Relaxed point defects in HgMg3O4 (Pm-3m)

Each is one defect in a periodic cell, named by the atoms that it adds and removes. Nearby atoms may have rearranged, and its site needn't be the most stable one. Unless it was free, the lattice is the bulk crystal's, which may come from another functional.

One O vacancy (Hg9Mg27O35), relaxed in r2SCAN:
71
Lattice="0 -4.4664 -8.9328 -8.9328 0 4.4664 -4.4664 8.9328 0" pbc="T T T"
O -2.225 -0.101 -8.889
O -4.526 -4.451 -6.656
Mg -4.505 -2.26 -6.709
O -2.227 -2.274 -6.69
Mg -2.232 -0.08 -6.66
O -4.466 0 -6.7
O -6.705 2.274 -6.709
Mg -4.428 2.26 -6.69
Mg -6.7 4.466 -6.7
O -4.407 4.451 -6.743
O -8.879 -2.303 -4.462
O -4.531 -2.278 -4.47
Mg -2.401 -2.316 -4.458
Mg -6.699 -1.958 -4.468
Hg -8.933 0 -4.466
O -6.707 0.101 -4.51
Mg -11.166 1.958 -4.465
O -8.987 2.303 -4.47
Mg -6.856 2.338 -4.469
O -4.381 2.258 -4.455
Hg -12.513 4.459 -4.463
Hg -9.819 4.474 -4.47
O -6.905 4.483 -4.461
Hg -4.652 4.47 -4.466
O -2.226 -0.092 -4.45
Hg -4.451 0.021 -4.45
Mg -2.23 2.193 -4.426
O -9.002 4.485 -2.295
Mg -6.869 4.5 -2.307
Mg -8.888 -2.28 -2.234
O -6.715 -2.198 -2.226
Mg -4.542 -2.208 -2.228
O -8.924 -0.005 -2.237
O -4.587 0.02 -2.228
Mg -2.064 -0.033 -2.159
Mg -6.706 0.06 -2.163
O -11.153 2.175 -2.202
Mg -8.976 2.249 -2.245
Mg -4.466 2.233 -2.233
O -2.176 2.17 -2.22
O -6.757 2.296 -2.246
O -4.346 4.447 -2.239
O -6.7 6.7 -2.233
Mg -4.391 6.674 -2.239
Mg -11.193 4.439 -1.971
Hg -8.94 -0.024 0.012
Hg -4.281 -0.004 -0.001
O -2.027 -0.017 -0.006
O -6.663 0.059 -0.04
Mg -2.077 2.129 0.003
O -8.933 2.233 0
O -4.552 2.208 -0.011
Mg -6.703 2.273 -0.04
O -11.203 4.408 0.04
Hg -4.482 4.446 -0.017
Hg -8.925 4.49 -0.012
O -6.707 4.558 -0.017
O -13.27 6.674 0.005
Mg -11.166 6.7 0
O -9.062 6.725 -0.005
O -4.402 6.744 0.003
Mg -6.531 6.782 -0.009
Mg -6.673 0.027 1.971
Mg -8.89 2.217 2.245
O -6.713 2.292 2.202
Mg -11.159 4.406 2.163
O -8.942 4.471 2.237
Mg -6.701 4.546 2.193
O -11.151 6.665 2.226
Mg -8.978 6.746 2.234
O -8.863 -0.019 2.295
